Relaxed structures: Im-3m V(100) on Cmcm VB(010)

1 cell of V(100) on 1 of VB(010), with [010] along [001]; the film is strained by +1.7% and −0.8% in the plane and −0.4% along its normal. The learned potential PET-MAD placed the film on the substrate, for up to three pairs of terminations. DFT then relaxed up to 6 Å on each side of the interface, with the rest of the substrate held and the rest of the film rigid, and the same atoms of each slab alone.

The interface (B6V14), relaxed in r2SCAN+rVV10:
20
Lattice="2.9552 0 0 0 3.0308 0 0 0 35.84" pbc="T T F"
V 2.216 0 6.907
B 0.739 1.512 7.474
B 2.216 1.516 8.48
V 0.739 0 9.162
V 2.216 1.516 10.8
B 0.739 0 11.466
B 2.216 0 12.472
V 0.739 1.516 13.147
V 2.217 0 14.785
B 0.739 1.516 15.464
B 2.217 1.516 16.456
V 0.739 0 17.17
V 2.216 1.515 18.76
V 0.738 3.03 20.19
V 2.216 1.515 21.701
V 0.738 0 23.176
V 2.214 1.516 24.617
V 0.736 0 26.136
V 2.214 1.513 27.63
V 0.734 3.026 28.956

The strained slab of Im-3m V(100) alone (V8), relaxed in r2SCAN+rVV10:
8
Lattice="2.9552 0 0 0 3.0308 0 0 0 24" pbc="T T F"
V 2.216 1.514 6.965
V 0.739 0.001 8.259
V 2.218 1.517 9.74
V 0.741 0.003 11.275
V 2.22 1.519 12.717
V 0.741 0.003 14.236
V 2.219 1.515 15.73
V 0.74 3.028 17.056
